Relaxed structures: Zr6AuBi2

One point defect at a time was put into Zr6AuBi2: Au-on-Zr antisite (11-fold site); H interstitial. The perfect cell has 27 atoms. Its lattice was held, and the atoms relaxed.

Zr6AuBi2 (P31m), relaxed in r2SCAN:
{"group": "P31m", "cell": {"a": 7.91, "c": 3.834}, "sites": [["Au", "1a", 0, 0, 0.0001], ["Bi", "2b", "1/3", "2/3", 0.5001], ["Zr", "3c", 0, 0.249, 0.4999], ["Zr", "3c", 0, 0.5982, 0]]}

Zr6AuBi2 (P31m), relaxed in PBEsol:
{"group": "P31m", "cell": {"a": 7.85, "c": 3.775}, "sites": [["Au", "1a", 0, 0, 0], ["Bi", "2b", "1/3", "2/3", 0.5002], ["Zr", "3c", 0, 0.2507, 0.4998], ["Zr", "3c", 0, 0.5995, 0.0001]]}

A neutral Au-on-Zr antisite (11-fold site) in Zr6AuBi2 (P31m), 27-atom cell, relaxed in r2SCAN:
27
Lattice="7.91 0 3.834 -3.955 6.8502 3.834 -3.955 -6.8502 3.834" pbc="T T T"
Zr -1.992 0 1.982
Zr -1.588 -2.69 3.85
Au 0.042 0 3.811
Zr 3.228 0 3.807
Au 7.719 0 3.794
Zr -1.588 2.69 3.85
Zr -2.943 -5.145 5.69
Bi 0.059 -4.536 5.719
Bi 3.983 -2.289 5.744
Bi 3.983 2.289 5.744
Bi 0.059 4.536 5.719
Zr -2.943 5.145 5.69
Bi -3.931 -2.284 5.806
Zr 1.02 -1.676 5.753
Zr -1.968 0 5.788
Zr 1.02 1.676 5.753
Bi -3.931 2.284 5.806
Zr -1.506 -2.8 7.638
Zr -1.506 2.8 7.638
Zr 2.418 -4.068 7.683
Au 0.03 0 7.692
Zr 3.232 0 7.682
Zr 2.418 4.068 7.683
Au -5.297 0 7.758
Zr -2.044 0 9.444
Zr 1.014 -1.7 9.628
Zr 1.014 1.7 9.628

A neutral Au-on-Zr antisite (11-fold site) in Zr6AuBi2 (P31m), 27-atom cell, relaxed in PBEsol:
27
Lattice="7.8502 0 3.775 -3.9251 6.7984 3.775 -3.9251 -6.7984 3.775" pbc="T T T"
Zr -1.986 0 1.945
Au 7.677 0 3.731
Zr -1.574 -2.655 3.793
Au 0.034 0 3.762
Zr 3.19 0 3.751
Zr -1.574 2.655 3.793
Zr -2.916 -5.101 5.601
Bi 0.05 -4.507 5.626
Bi 0.05 4.507 5.626
Zr -2.916 5.101 5.601
Bi -3.905 -2.273 5.722
Bi 3.952 -2.27 5.656
Zr 1.017 -1.678 5.665
Zr -1.976 0 5.718
Zr 1.017 1.678 5.665
Bi -3.905 2.273 5.722
Bi 3.952 2.27 5.656
Zr -1.49 -2.771 7.525
Zr -1.49 2.771 7.525
Zr 2.399 -4.048 7.561
Au -5.222 0 7.613
Au 0.04 0 7.575
Zr 3.199 0 7.566
Zr 2.399 4.048 7.561
Zr -2.046 0 9.291
Zr 1.012 -1.702 9.481
Zr 1.012 1.702 9.481

A neutral H interstitial in Zr6AuBi2 (P31m), 27-atom cell, relaxed in r2SCAN:
28
Lattice="7.91 0 3.834 -3.955 6.8502 3.834 -3.955 -6.8502 3.834" pbc="T T T"
Zr 0.965 -1.699 1.912
Zr -1.963 0.007 1.919
Zr 0.988 1.706 1.917
Zr -1.601 -2.761 3.841
Au 0.002 0.002 3.838
Zr 3.18 0.003 3.831
Zr -1.588 2.747 3.832
Bi 0.01 -4.568 5.745
Zr 0.972 -1.71 5.744
Zr -1.973 -0.002 5.748
Bi -0.024 4.62 5.694
Bi -3.963 -2.282 5.755
Bi 3.933 -2.232 5.802
Zr 0.979 1.722 5.757
Bi -3.942 2.297 5.756
Bi 3.954 2.285 5.751
Au 3.95 -6.848 7.664
Zr 2.366 -4.097 7.673
Zr -1.6 -2.772 7.661
Zr -4.745 0.027 7.653
Au -0.012 -0.048 7.668
Zr 3.179 0.01 7.687
H 0.739 2.635 7.667
Zr -1.536 2.78 7.664
Zr 2.31 4.076 7.667
Zr 0.977 -1.709 9.598
Zr -1.963 0.004 9.587
Zr 0.981 1.725 9.58

A neutral H interstitial in Zr6AuBi2 (P31m), 27-atom cell, relaxed in PBEsol:
28
Lattice="7.8502 0 3.775 -3.9251 6.7984 3.775 -3.9251 -6.7984 3.775" pbc="T T T"
Zr 0.967 -1.7 1.883
Zr -1.965 0.006 1.89
Zr -1.584 -2.731 3.782
Au 0.001 -0.002 3.776
Zr 3.146 0.001 3.772
Au 7.844 -0.001 3.775
Zr -1.571 2.716 3.773
Bi -0.02 4.58 5.607
Zr -2.937 -5.095 5.663
Bi 0.012 -4.534 5.656
Bi -3.934 -2.265 5.666
Bi 3.904 -2.219 5.713
Zr 0.971 -1.707 5.658
Zr -1.971 -0.002 5.659
Zr 0.979 1.719 5.656
Bi -3.912 2.28 5.668
Bi 3.924 2.269 5.663
Zr -1.581 -2.74 7.541
Zr -4.719 0.026 7.535
Au -0.011 -0.036 7.55
H 0.728 2.618 7.549
Zr -1.517 2.751 7.546
Zr 2.353 -4.076 7.555
Zr 3.141 0.013 7.568
Zr 2.297 4.058 7.55
Zr 0.975 -1.705 9.448
Zr -1.961 0.003 9.44
Zr 0.981 1.722 9.444
